Relaxed structures: R-3m KTbS2(0001) on P-3m1 La2O3(0001)

2 cells of KTbS2(0001) on 2 of La2O3(0001), with [11-20] along [11-20]; the film is strained by −2.8% and −2.8% in the plane and +2.0% along its normal. The learned potential PET-MAD placed the film on the substrate, for up to three pairs of terminations. DFT then relaxed up to 6 Å on each side of the interface, with the rest of the substrate held and the rest of the film rigid, and the same atoms of each slab alone.

The interface (6 K, 12 La, 18 O, 12 S and 6 Tb atoms), relaxed in r2SCAN+rVV10:
54
Lattice="3.9241 0 0 0 6.7967 0 0 0 53.76" pbc="T T F"
O 3.923 2.262 6.825
O 1.961 5.66 6.825
La 1.959 1.127 7.453
La 3.921 4.525 7.453
O 0.003 0.007 8.988
O 1.965 3.405 8.988
La 3.921 2.263 10.482
La 1.959 5.662 10.482
O 1.964 1.134 11.155
O 0.002 4.532 11.155
O 0 2.266 12.921
O 1.962 5.664 12.921
La 1.962 1.133 13.58
La 0 4.531 13.58
O 0 0 15.07
O 1.962 3.398 15.07
La 0 2.266 16.561
La 1.962 5.664 16.561
O 1.962 1.133 17.219
O 0 4.531 17.219
O 1.962 5.678 18.97
O 0 2.25 19.057
La 1.963 1.1 19.654
La 0 4.564 19.685
O 1.962 3.473 21.137
O 0 6.728 21.163
La 0.001 2.268 22.468
La 1.963 5.683 22.834
O 1.963 1.199 23.157
O 0.001 4.452 23.327
K 1.97 3.089 25.373
S 1.97 5.448 27.104
S 0.008 1.98 27.189
Tb 1.971 0.861 28.706
Tb 0.009 4.305 28.667
S 1.971 3.159 30.208
S 0.009 6.539 30.24
K 0.009 2.017 32.395
K 1.971 5.415 32.395
S 1.971 0.883 34.573
S 0.009 4.281 34.573
Tb 1.972 3.15 36.107
Tb 0.01 6.548 36.107
S 0.01 2.017 37.642
S 1.972 5.415 37.642
K 1.971 0.884 39.817
K 0.009 4.282 39.817
S 1.97 3.163 41.97
S 0.008 6.534 41.966
Tb 0.007 1.997 43.485
Tb 1.97 5.429 43.513
S 1.972 0.881 45.008
S 0.009 4.286 45.034
K 1.974 3.126 46.905

The slab of P-3m1 La2O3(0001) alone (12 La and 18 O atoms), relaxed in r2SCAN+rVV10:
30
Lattice="3.9241 0 0 0 6.7967 0 0 0 30.24" pbc="T T F"
O 3.923 2.262 6.873
O 1.961 5.66 6.873
La 1.959 1.127 7.501
La 3.921 4.525 7.501
O 0.003 0.007 9.036
O 1.965 3.405 9.036
La 3.921 2.263 10.53
La 1.959 5.662 10.53
O 1.964 1.134 11.203
O 0.002 4.532 11.203
O 0 2.266 12.969
O 1.962 5.664 12.969
La 1.962 1.133 13.627
La 0 4.531 13.627
O 0 0 15.118
O 1.962 3.398 15.118
La 0 2.266 16.608
La 1.962 5.664 16.608
O 1.962 1.133 17.267
O 0 4.531 17.267
O 0 2.266 19.052
O 1.962 5.664 19.052
La 1.962 1.133 19.712
La 0 4.531 19.712
O 0.001 0.001 21.2
O 1.963 3.399 21.2
La 3.924 2.267 22.709
La 1.962 5.665 22.709
O 1.962 1.135 23.319
O 0 4.533 23.319

The strained slab of R-3m KTbS2(0001) alone (6 K, 12 S and 6 Tb atoms), relaxed in r2SCAN+rVV10:
24
Lattice="3.9241 0 0 0 6.7967 0 0 0 35.84" pbc="T T F"
K 1.977 3.175 7.129
S 0.015 2.017 8.963
S 1.977 5.427 8.981
Tb 1.977 0.871 10.5
Tb 0.015 4.307 10.522
S 1.977 3.145 12.045
S 0.015 6.567 12.048
K 0.013 2.023 14.211
K 1.975 5.422 14.211
S 1.974 0.889 16.389
S 0.012 4.288 16.389
Tb 1.975 3.156 17.923
Tb 0.013 6.555 17.923
S 0.013 2.024 19.457
S 1.975 5.422 19.457
K 1.975 0.89 21.632
K 0.013 4.289 21.632
S 1.974 3.169 23.785
S 0.011 6.541 23.782
Tb 0.011 2.004 25.3
Tb 1.973 5.436 25.329
S 1.976 0.888 26.823
S 0.012 4.293 26.85
K 1.977 3.132 28.721
